Relaxed point defects in SnZr3O8 (P2)

Each is one defect in a periodic cell, named by the atoms that it adds and removes. Nearby atoms may have rearranged, and its site needn't be the most stable one. Unless it was free, the lattice is the bulk crystal's, which may come from another functional.

One O vacancy (O63Sn8Zr24), relaxed in r2SCAN:
95
Lattice="0 -11.408 0 9.9134 5.704 -0.0737 -9.9928 -11.408 10.5165" pbc="T T T"
Sn -0.006 -4.701 0.012
Sn 4.959 -4.664 -0.035
Zr 2.466 -1.798 -0.015
Zr 7.437 -1.782 -0.049
Sn 4.941 1.022 -0.033
Zr 7.459 3.983 -0.049
Sn 0.242 -10.071 0.185
O 1.066 -6.362 0.913
O 6.029 -6.252 0.903
O 1.327 -3.471 0.909
O 6.254 -3.403 0.874
O 6.063 -0.536 0.914
O 6.228 2.305 0.872
O 1.129 -0.625 0.954
O 3.767 -5.149 1.586
O 3.797 0.605 1.622
O -1.164 -10.844 1.69
O -1.4 -7.981 1.733
O 3.442 -8.011 1.676
O -1.131 -5.116 1.681
O -1.422 -2.269 1.723
O 3.563 -2.277 1.687
Zr 7.41 -3.968 2.545
Zr 7.393 1.771 2.53
Zr -0.035 -12.479 2.584
Zr -0.034 -6.787 2.641
Zr 4.895 -6.807 2.57
Zr 2.465 -3.932 2.614
Zr 4.942 -1.091 2.583
Zr 2.589 -9.689 2.785
O 1.075 -10.794 3.541
O 1.385 -7.994 3.474
O 6.299 -7.956 3.463
O 6.005 -5.112 3.494
O 1.365 -2.259 3.513
O 6.316 -2.257 3.481
O 6.031 0.615 3.514
O 1.09 -5.112 3.563
O 3.767 -6.245 4.239
O 3.746 -0.471 4.219
O -1.153 -11.977 4.325
O -1.355 -9.139 4.326
O 3.676 -9.086 4.337
O -1.162 -6.264 4.309
O -1.372 -3.431 4.319
O 3.623 -3.395 4.301
Zr -2.526 -13.222 5.246
Sn -0.05 -10.412 5.226
Zr 2.386 -7.438 5.237
Sn -0.057 -4.682 5.229
Zr 2.433 -1.781 5.204
Sn -4.942 -16.106 5.295
Sn -4.991 -10.398 5.264
Zr -2.488 -7.537 5.255
O 1.292 -9.137 6.079
O 1.261 -3.404 6.123
O -3.667 -14.829 6.19
O -3.893 -11.969 6.184
O 1.084 -11.951 6.17
O -3.678 -9.135 6.176
O -3.875 -6.282 6.169
O 1.05 -6.237 6.164
O -6.111 -16.494 6.93
O -6.14 -10.799 6.92
O -1.153 -10.783 6.918
O -1.179 -5.079 6.893
O -1.442 -13.654 6.951
O -6.431 -13.637 6.976
O -6.408 -7.942 6.988
O -1.439 -7.949 6.969
Zr -4.981 -18.195 7.841
Zr -0.069 -12.48 7.842
Zr 2.41 -9.631 7.803
Zr 2.399 -3.943 7.813
Zr -2.496 -15.339 7.923
Zr -5.025 -12.482 7.877
Zr -2.52 -9.624 7.889
Zr -0.096 -6.712 7.936
O 1.315 -7.964 8.722
O -3.914 -16.504 8.814
O 1.321 -13.653 8.76
O -3.645 -13.647 8.78
O -3.93 -10.782 8.81
O 1.077 -10.817 8.805
O -3.633 -7.951 8.783
O 1.05 -5.083 8.771
O -6.14 -17.631 9.513
O -1.224 -11.922 9.501
O -1.259 -6.202 9.505
O -6.343 -14.824 9.567
O -1.407 -14.774 9.567
O -6.164 -11.951 9.554
O -6.405 -9.115 9.626
O -1.386 -9.103 9.58
Zr -7.443 -18.796 10.441
